Relaxed crystal structures

FeWO4Cl (P4/nmm), relaxed in r2SCAN+U+rVV10:
{"group": "P4/nmm", "origin": 2, "cell": {"a": 6.731, "c": 5.054}, "sites": [["Fe", "2c", 0.25, 0.25, 0.2647], ["W", "2a", 0.75, 0.25, 0], ["O", "8i", 0.25, 0.5374, 0.2076], ["Cl", "2c", 0.25, 0.25, 0.7144]]}

FeInO3 (P63/mmc), relaxed in r2SCAN+U+rVV10:
{"group": "P6_3/mmc", "cell": {"a": 3.334, "c": 12.182}, "sites": [["In", "2a", 0, 0, 0], ["Fe", "2c", "1/3", "2/3", 0.25], ["O", "2b", 0, 0, 0.25], ["O", "4f", "1/3", "2/3", 0.0857]]}

MnFe3In2O9 (Cmcm), relaxed in r2SCAN+U+rVV10:
{"group": "Cmcm", "cell": {"a": 9.71, "b": 5.808, "c": 12.092}, "sites": [["Mn", "4a", 0, 0, 0], ["In", "8e", 0.3336, 0, 0], ["Fe", "4c", 0, 0.349, 0.25], ["Fe", "8g", 0.1627, 0.8473, 0.25], ["O", "4c", 0, 0.0185, 0.25], ["O", "8g", 0.327, 0.0197, 0.25], ["O", "8f", 0, 0.3408, 0.0891], ["O", "16h", 0.1533, 0.8453, 0.0807]]}

MnFe6In5O18 (Pnnm), relaxed in r2SCAN+U+rVV10:
{"group": "Pnnm", "cell": {"a": 5.784, "b": 12.116, "c": 9.874}, "sites": [["Mn", "2a", 0, 0, 0], ["In", "2c", 0, 0.5, 0], ["In", "4e", 0, 0, 0.3291], ["In", "4f", 0, 0.5, 0.3379], ["Fe", "4g", 0.3397, 0.2499, 0], ["Fe", "8h", 0.8396, 0.2497, 0.1647], ["O", "4g", 0.0067, 0.2584, 0], ["O", "8h", 0.0087, 0.248, 0.33], ["O", "4g", 0.3351, 0.0896, 0], ["O", "4g", 0.3372, 0.415, 0], ["O", "8h", 0.8457, 0.0826, 0.1501], ["O", "8h", 0.8334, 0.4163, 0.17]]}

MnFe6In4GaO18 (Pnnm), relaxed in r2SCAN+U+rVV10:
{"group": "Pnnm", "cell": {"a": 5.741, "b": 12.105, "c": 9.76}, "sites": [["Mn", "2a", 0, 0, 0], ["Ga", "2c", 0, 0.5, 0], ["In", "4e", 0, 0, 0.3338], ["In", "4f", 0, 0.5, 0.3332], ["Fe", "4g", 0.3399, 0.2498, 0], ["Fe", "8h", 0.8416, 0.2503, 0.1636], ["O", "4g", 0.0095, 0.2488, 0], ["O", "8h", 0.0104, 0.2465, 0.3299], ["O", "4g", 0.3396, 0.0895, 0], ["O", "4g", 0.315, 0.4166, 0], ["O", "8h", 0.8445, 0.081, 0.1535], ["O", "8h", 0.8448, 0.4171, 0.1559]]}

MnFe6In4AlO18 (Pnnm), relaxed in r2SCAN+U+rVV10:
{"group": "Pnnm", "cell": {"a": 5.725, "b": 12.071, "c": 9.733}, "sites": [["Mn", "2a", 0, 0, 0], ["Al", "2c", 0, 0.5, 0], ["In", "4e", 0, 0, 0.3351], ["In", "4f", 0, 0.5, 0.3318], ["Fe", "4g", 0.3398, 0.2504, 0], ["Fe", "8h", 0.842, 0.2511, 0.1633], ["O", "4g", 0.0099, 0.2458, 0], ["O", "8h", 0.0106, 0.2454, 0.3299], ["O", "4g", 0.341, 0.0896, 0], ["O", "4g", 0.3055, 0.4179, 0], ["O", "8h", 0.844, 0.0805, 0.1547], ["O", "8h", 0.8502, 0.4177, 0.1505]]}

MnFe6Sc4GaO18 (P21/c), relaxed in r2SCAN+U+rVV10:
{"group": "P2_1/n", "cell": {"a": 9.699, "b": 5.731, "c": 11.688, "beta": 89.92}, "sites": [["Mn", "2a", 0, 0, 0], ["Ga", "2d", 0, 0, 0.5], ["Sc", "4e", 0.3329, 0.0015, 0.0217], ["Sc", "4e", 0.335, 0.0008, 0.5222], ["Fe", "4e", 0.0002, 0.3399, 0.2507], ["Fe", "4e", 0.1636, 0.8425, 0.2502], ["Fe", "4e", 0.8369, 0.8384, 0.2501], ["O", "4e", -0.0022, 0.0105, 0.2468], ["O", "4e", 0.3289, 0.0086, 0.2201], ["O", "4e", 0.6703, 0.011, 0.2749], ["O", "4e", 0.0185, 0.3481, 0.0872], ["O", "4e", 0.1486, 0.8187, 0.0787], ["O", "4e", 0.8362, 0.8611, 0.0774], ["O", "4e", 0.984, 0.3219, 0.4186], ["O", "4e", 0.1646, 0.8678, 0.4187], ["O", "4e", 0.8489, 0.8151, 0.4187]]}

MnFe6In4AlO18 (Amm2), relaxed in r2SCAN+U+rVV10:
{"group": "Amm2", "cell": {"a": 11.96, "b": 9.823, "c": 5.703}, "sites": [["Mn", "2a", 0, 0, 0.326], ["Al", "2b", 0.5, 0, 0.6688], ["Fe", "4c", 0.2513, 0, -0.0045], ["Fe", "4d", 0, 0.1657, 0.8347], ["Fe", "4e", 0.5, 0.1643, 0.1659], ["In", "8f", 0.2506, 0.3336, 0.0011], ["O", "2a", 0, 0, 0.9937], ["O", "4d", 0, 0.3299, 1.0048], ["O", "4c", 0.1603, 0, 0.3203], ["O", "8f", 0.1691, 0.1581, 0.8403], ["O", "2b", 0.5, 0, 0.9854], ["O", "4e", 0.5, 0.339, 0.0074], ["O", "4c", 0.3399, 0, 0.6761], ["O", "8f", 0.3338, 0.1568, 0.1622]]}

MnFe6In4AlO18 (P1), relaxed in r2SCAN+U+rVV10:
{"group": "P1", "cell": {"a": 5.16, "b": 5.17, "c": 13.932, "alpha": 90.47, "beta": 90.4, "gamma": 119.34}, "sites": [["Mn", "1a", 0, 0, 0], ["Fe", "1a", 0.3359, 0.6711, 0.6215], ["Fe", "1a", 0.6474, 0.3194, 0.1597], ["Fe", "1a", 0.6609, 0.33, 0.4599], ["Fe", "1a", 0.6686, 0.3428, 0.9642], ["Fe", "1a", 0.6696, 0.3367, 0.6611], ["Fe", "1a", 0.9975, 0.9976, 0.4989], ["In", "1a", 0.0076, 0.0089, 0.7824], ["In", "1a", 0.3224, 0.6566, 0.339], ["In", "1a", 0.343, 0.6764, 0.8424], ["In", "1a", 0.987, 0.9895, 0.2778], ["Al", "1a", 0.3194, 0.6522, 0.1258], ["O", "1a", 0.0197, 0.6342, 0.2178], ["O", "1a", 0.0293, 0.3905, 0.7248], ["O", "1a", 0.3029, 0.0196, 0.3969], ["O", "1a", 0.3279, 0.2946, 0.8934], ["O", "1a", 0.3384, 0.3736, 0.2208], ["O", "1a", 0.3385, 0.9933, 0.0625], ["O", "1a", 0.3568, 0.3336, 0.5605], ["O", "1a", 0.365, 0.9809, 0.7241], ["O", "1a", 0.5976, 0.9517, 0.2176], ["O", "1a", 0.6255, 0.6126, 0.0639], ["O", "1a", 0.6272, 0.652, 0.7231], ["O", "1a", 0.6666, 0.0258, 0.5606], ["O", "1a", 0.7101, 0.6857, 0.3968], ["O", "1a", 0.7283, 0.03, 0.9041], ["O", "1a", 0.9666, 0.2777, 0.3964], ["O", "1a", 0.9751, 0.6422, 0.5602], ["O", "1a", 0.9843, 0.3329, 0.0626], ["O", "1a", 0.9845, 0.7028, 0.9042]]}
